Relaxed structures from a DFT study of S at the Σ7 (21-30)[0001] symmetric tilt grain boundary in hcp Ru

They can include metastable forms and reference structures, such as a clean host or a free molecule. Learned potentials proposed many of the starting structures, and made any amorphous part.

A bicrystal and its third vector (Ru107S), relaxed in r2SCAN:
108
Lattice="4.2623 7.1544 0.0084 -4.2623 7.1544 0.0118 -0.0099 0.0346 24.4021" pbc="T T T"
Ru 1.068 2.707 0.563
Ru -1.063 4.307 0.585
Ru 1.067 9.862 0.56
Ru -1.066 11.462 0.606
Ru -3.194 7.28 0.996
Ru 1.067 7.278 0.988
Ru -1.063 8.833 1.785
Ru 3.197 8.833 1.774
Ru 1.067 4.808 2.072
Ru 1.067 11.964 2.065
Ru -1.062 6.296 2.333
Ru 3.197 6.296 2.342
Ru 1.066 2.23 3.132
Ru 1.068 9.381 3.131
Ru -1.064 3.778 3.288
Ru -1.064 10.933 3.308
Ru -3.195 6.84 3.824
Ru 1.068 6.84 3.843
Ru -1.064 8.353 4.297
Ru 3.199 8.354 4.289
Ru 1.065 4.282 4.775
Ru 1.068 11.437 4.769
Ru -1.059 5.827 5.023
Ru 3.192 5.828 5.036
Ru 1.067 8.867 5.736
Ru -3.193 8.874 5.75
Ru -1.062 3.254 5.975
Ru -1.065 10.409 5.995
Ru -3.198 6.335 6.49
Ru 1.066 6.335 6.555
Ru -1.061 7.86 6.936
Ru 3.202 7.858 6.925
Ru 1.067 10.944 7.434
Ru 1.064 3.784 7.455
Ru -1.058 5.324 7.67
Ru -1.069 12.473 7.678
Ru -3.197 8.405 8.42
Ru 1.074 8.376 8.395
Ru -1.068 2.749 8.636
Ru -1.057 9.914 8.657
Ru -3.208 5.843 9.063
Ru 1.104 5.829 9.201
Ru -1.072 7.355 9.545
Ru 3.207 7.35 9.58
Ru 1.069 3.216 10.12
Ru 1.05 10.403 10.117
Ru -1.107 4.792 10.219
Ru -1.041 11.944 10.29
Ru -3.206 7.913 11.219
Ru 1.074 7.933 11.194
Ru -1.065 2.23 11.399
Ru -1.092 9.392 11.402
Ru -3.214 5.533 11.563
S 0.279 5.921 11.653
Ru -1.015 11.647 12.734
Ru 1.067 2.912 12.797
Ru -1.205 4.463 12.782
Ru 1.027 10.04 12.796
Ru 3.216 7.119 13.142
Ru -1.086 7.121 13.194
Ru 1.09 5.504 13.753
Ru -3.239 5.558 13.962
Ru -1.087 2.401 14.256
Ru -1.086 9.555 14.289
Ru -3.235 8.081 14.517
Ru 1.058 8.067 14.537
Ru -1.077 5.004 15.277
Ru -1.094 12.149 15.298
Ru 1.046 3.46 15.456
Ru 1.048 10.601 15.484
Ru -1.084 7.526 16.015
Ru 3.179 7.523 16.008
Ru 1.046 6.01 16.382
Ru -3.216 6.013 16.455
Ru -1.079 2.939 16.933
Ru -1.092 10.093 16.952
Ru 1.047 8.536 17.195
Ru -3.216 8.551 17.211
Ru -1.077 5.503 17.892
Ru 3.169 5.504 17.894
Ru 1.046 3.966 18.151
Ru 1.046 11.121 18.154
Ru -1.085 8.036 18.692
Ru 3.178 8.038 18.677
Ru -3.216 6.513 19.083
Ru 1.047 6.514 19.078
Ru -1.085 3.439 19.601
Ru -1.084 10.593 19.622
Ru 1.046 1.909 19.833
Ru 1.047 9.059 19.835
Ru -1.084 5.985 20.547
Ru 3.176 5.984 20.556
Ru 1.047 4.455 20.835
Ru 1.047 11.61 20.838
Ru -1.084 8.546 21.278
Ru 3.179 8.544 21.267
Ru -3.216 7.026 21.712
Ru 1.046 7.026 21.715
Ru -1.084 3.973 22.313
Ru -1.084 11.126 22.332
Ru 1.046 2.4 22.432
Ru 1.047 9.552 22.432
Ru -1.085 6.514 23.341
Ru 3.178 6.516 23.348
Ru 1.047 5.052 23.591
Ru 1.047 12.209 23.597
Ru -1.087 8.88 23.805
Ru 3.179 8.88 23.794
